Relaxed surfaces of Ta5GeB2 (I4/mcm)

Miller indices refer to the conventional cell with roughly a = 6.3 Å, c = 11.6 Å. A slab's termination, or an adsorbate's site, needn't be the most stable one. Unless it was free, the lattice is the bulk crystal's, which may come from another functional.

A (102) slab (16 B, 8 Ge and 40 Ta atoms), relaxed in RPBE:
64
Lattice="6.3063 0 0 0 17.2241 0 0 0 22.3807" pbc="T T F"
Ta 5.046 0.42 7.69
B 5.583 2.73 7.654
Ta 1.26 9.033 7.69
B 0.723 11.342 7.654
Ta 4.45 4.731 7.835
Ge 0.032 6.641 7.756
Ta 1.856 13.343 7.835
Ge 6.274 15.253 7.756
Ta 3.099 2.298 7.902
Ta 3.207 10.91 7.902
Ta 4.218 8.38 8.273
Ta 2.088 16.992 8.273
B 0.644 1.77 8.431
B 5.663 10.382 8.431
Ta 0.926 4.134 8.539
Ta 5.38 12.746 8.539
Ta 2.12 6.779 9.643
Ta 4.187 15.391 9.643
B 3.845 0.588 9.666
B 2.461 9.2 9.666
Ta 5.208 2.619 9.949
Ta 1.098 11.232 9.949
Ge 3.119 4.324 10.081
Ta 0.032 8.598 10.119
Ge 3.187 12.936 10.081
Ta 6.274 17.21 10.119
Ta 5.291 5.926 10.32
Ta 1.015 14.538 10.32
Ta 2.073 1.882 10.568
B 3.931 8.074 10.623
Ta 4.234 10.494 10.568
B 2.375 16.686 10.623
Ta 1.081 4.421 11.813
B 0.778 6.841 11.757
Ta 5.226 13.033 11.813
B 5.528 15.454 11.757
Ta 4.168 0.377 12.061
Ta 2.138 8.989 12.061
Ge 0.034 1.98 12.299
Ta 3.185 6.317 12.261
Ge 6.273 10.592 12.299
Ta 3.121 14.929 12.261
Ta 4.251 3.684 12.432
Ta 2.055 12.296 12.432
B 5.614 5.715 12.714
Ta 5.273 8.136 12.738
B 0.692 14.327 12.714
Ta 1.034 16.748 12.738
Ta 2.227 2.169 13.842
Ta 4.079 10.781 13.842
B 2.51 4.533 13.949
B 3.797 13.145 13.949
Ta 1.065 6.535 14.108
Ta 5.241 15.147 14.108
Ta 5.009 1.572 14.546
Ta 0.054 4.005 14.479
Ta 1.297 10.184 14.546
Ta 6.253 12.617 14.479
Ge 3.185 8.275 14.625
Ge 3.121 16.887 14.625
B 3.876 3.573 14.727
Ta 4.413 5.883 14.691
B 2.43 12.185 14.727
Ta 1.893 14.495 14.691

A (102) slab with H added as an adsorbate (16 B, 8 Ge, 1 H and 40 Ta atoms), relaxed in RPBE with the first 32 atoms held:
65
Lattice="6.3063 0 0 0 17.2241 0 0 0 22.3807" pbc="T T F"
Ta 5.046 0.42 6.44
B 5.583 2.73 6.404
Ta 1.26 9.033 6.44
B 0.723 11.342 6.404
Ge 0.032 6.641 6.506
Ge 6.274 15.253 6.506
Ta 4.45 4.731 6.585
Ta 1.856 13.343 6.585
Ta 3.099 2.298 6.652
Ta 3.207 10.91 6.652
Ta 4.218 8.38 7.023
Ta 2.088 16.992 7.023
B 0.644 1.77 7.181
B 5.663 10.382 7.181
Ta 0.926 4.134 7.289
Ta 5.38 12.746 7.289
B 3.845 0.588 8.416
Ta 2.12 6.779 8.393
B 2.461 9.2 8.416
Ta 4.187 15.391 8.393
Ta 5.208 2.619 8.699
Ta 1.098 11.232 8.699
Ge 3.119 4.324 8.831
Ge 3.187 12.936 8.831
Ta 0.032 8.598 8.869
Ta 6.274 17.21 8.869
Ta 5.291 5.926 9.07
Ta 1.015 14.538 9.07
Ta 2.073 1.882 9.318
Ta 4.234 10.494 9.318
B 3.931 8.074 9.373
B 2.375 16.686 9.373
B 0.778 6.839 10.503
B 5.531 15.455 10.504
Ta 1.08 4.419 10.562
Ta 5.227 13.036 10.554
Ta 4.168 0.376 10.811
Ta 2.141 8.987 10.807
Ge 0.032 1.979 11.05
Ta 3.183 6.315 11.009
Ge 6.272 10.587 11.049
Ta 3.123 14.926 11.014
Ta 4.25 3.681 11.179
Ta 2.052 12.293 11.182
B 5.61 5.705 11.465
Ta 5.278 8.126 11.486
B 0.692 14.328 11.474
Ta 1.039 16.752 11.482
Ta 2.227 2.169 12.587
Ta 4.068 10.756 12.616
B 2.506 4.529 12.7
B 3.792 13.142 12.726
Ta 1.06 6.532 12.856
Ta 5.249 15.164 12.855
Ta 0.051 4.004 13.233
Ta 6.249 12.599 13.199
Ta 5.006 1.57 13.297
Ta 1.267 10.147 13.313
Ta 4.407 5.878 13.439
Ge 3.174 8.269 13.351
Ta 1.886 14.493 13.448
Ge 3.115 16.885 13.37
B 3.874 3.572 13.476
B 2.409 12.168 13.482
H 5.741 10.85 14.057

A (102) slab with H added as an adsorbate (16 B, 8 Ge, 1 H and 40 Ta atoms), relaxed in RPBE with the first 32 atoms held:
65
Lattice="6.3063 0 0 0 17.2241 0 0 0 22.3807" pbc="T T F"
Ta 5.046 0.42 6.44
B 5.583 2.73 6.404
Ta 1.26 9.033 6.44
B 0.723 11.342 6.404
Ge 0.032 6.641 6.506
Ge 6.274 15.253 6.506
Ta 4.45 4.731 6.585
Ta 1.856 13.343 6.585
Ta 3.099 2.298 6.652
Ta 3.207 10.91 6.652
Ta 4.218 8.38 7.023
Ta 2.088 16.992 7.023
B 0.644 1.77 7.181
B 5.663 10.382 7.181
Ta 0.926 4.134 7.289
Ta 5.38 12.746 7.289
B 3.845 0.588 8.416
Ta 2.12 6.779 8.393
B 2.461 9.2 8.416
Ta 4.187 15.391 8.393
Ta 5.208 2.619 8.699
Ta 1.098 11.232 8.699
Ge 3.119 4.324 8.831
Ge 3.187 12.936 8.831
Ta 0.032 8.598 8.869
Ta 6.274 17.21 8.869
Ta 5.291 5.926 9.07
Ta 1.015 14.538 9.07
Ta 2.073 1.882 9.318
Ta 4.234 10.494 9.318
B 3.931 8.074 9.373
B 2.375 16.686 9.373
B 0.777 6.841 10.505
B 5.526 15.463 10.506
Ta 1.084 4.421 10.561
Ta 5.222 13.036 10.565
Ta 4.172 0.374 10.816
Ta 2.135 8.991 10.811
Ta 3.187 6.318 11.011
Ta 3.118 14.926 11.005
Ge 0.033 1.981 11.05
Ge 6.267 10.596 11.056
Ta 4.255 3.687 11.179
Ta 2.048 12.291 11.181
B 5.619 5.715 11.462
Ta 5.277 8.135 11.486
B 0.689 14.327 11.472
Ta 1.043 16.758 11.484
Ta 2.233 2.172 12.587
Ta 4.074 10.768 12.597
B 2.513 4.534 12.702
B 3.783 13.141 12.725
Ta 5.22 15.175 12.846
Ta 1.068 6.539 12.856
Ta 0.058 4.004 13.23
Ta 6.242 12.607 13.216
Ta 5.009 1.573 13.298
Ta 1.267 10.147 13.296
Ta 4.422 5.883 13.438
Ge 3.192 8.271 13.377
Ta 1.927 14.48 13.446
Ge 3.109 16.891 13.377
B 3.88 3.573 13.476
B 2.404 12.153 13.478
H 0.088 14.272 14.357

A (102) slab with H added as an adsorbate (16 B, 8 Ge, 1 H and 40 Ta atoms), relaxed in RPBE with the first 32 atoms held:
65
Lattice="6.3063 0 0 0 17.2241 0 0 0 22.3807" pbc="T T F"
Ta 5.046 0.42 6.44
B 5.583 2.73 6.404
Ta 1.26 9.033 6.44
B 0.723 11.342 6.404
Ge 0.032 6.641 6.506
Ge 6.274 15.253 6.506
Ta 4.45 4.731 6.585
Ta 1.856 13.343 6.585
Ta 3.099 2.298 6.652
Ta 3.207 10.91 6.652
Ta 4.218 8.38 7.023
Ta 2.088 16.992 7.023
B 0.644 1.77 7.181
B 5.663 10.382 7.181
Ta 0.926 4.134 7.289
Ta 5.38 12.746 7.289
B 3.845 0.588 8.416
Ta 2.12 6.779 8.393
B 2.461 9.2 8.416
Ta 4.187 15.391 8.393
Ta 5.208 2.619 8.699
Ta 1.098 11.232 8.699
Ge 3.119 4.324 8.831
Ge 3.187 12.936 8.831
Ta 0.032 8.598 8.869
Ta 6.274 17.21 8.869
Ta 5.291 5.926 9.07
Ta 1.015 14.538 9.07
Ta 2.073 1.882 9.318
Ta 4.234 10.494 9.318
B 3.931 8.074 9.373
B 2.375 16.686 9.373
B 0.777 6.85 10.509
B 5.528 15.453 10.508
Ta 1.075 4.424 10.569
Ta 5.224 13.034 10.562
Ta 4.166 0.376 10.812
Ta 2.153 8.993 10.798
Ge 0.03 1.978 11.05
Ta 3.187 6.317 11.009
Ge 6.274 10.598 11.036
Ta 3.119 14.925 11.013
Ta 4.25 3.68 11.179
Ta 2.053 12.293 11.177
B 5.612 5.718 11.482
Ta 5.289 8.156 11.525
B 0.69 14.324 11.465
Ta 1.03 16.746 11.485
Ta 2.221 2.154 12.589
Ta 4.071 10.776 12.588
B 2.501 4.505 12.713
B 3.79 13.137 12.705
Ta 1.092 6.565 12.855
Ta 5.236 15.142 12.858
Ta 0.046 4.005 13.237
Ta 6.249 12.604 13.224
Ta 5.009 1.546 13.295
H 0.112 8.284 13.279
Ta 1.267 10.122 13.264
Ta 4.353 5.84 13.44
Ge 3.2 8.273 13.377
Ta 1.89 14.475 13.444
Ge 3.114 16.871 13.378
B 3.878 3.549 13.473
B 2.417 12.169 13.473
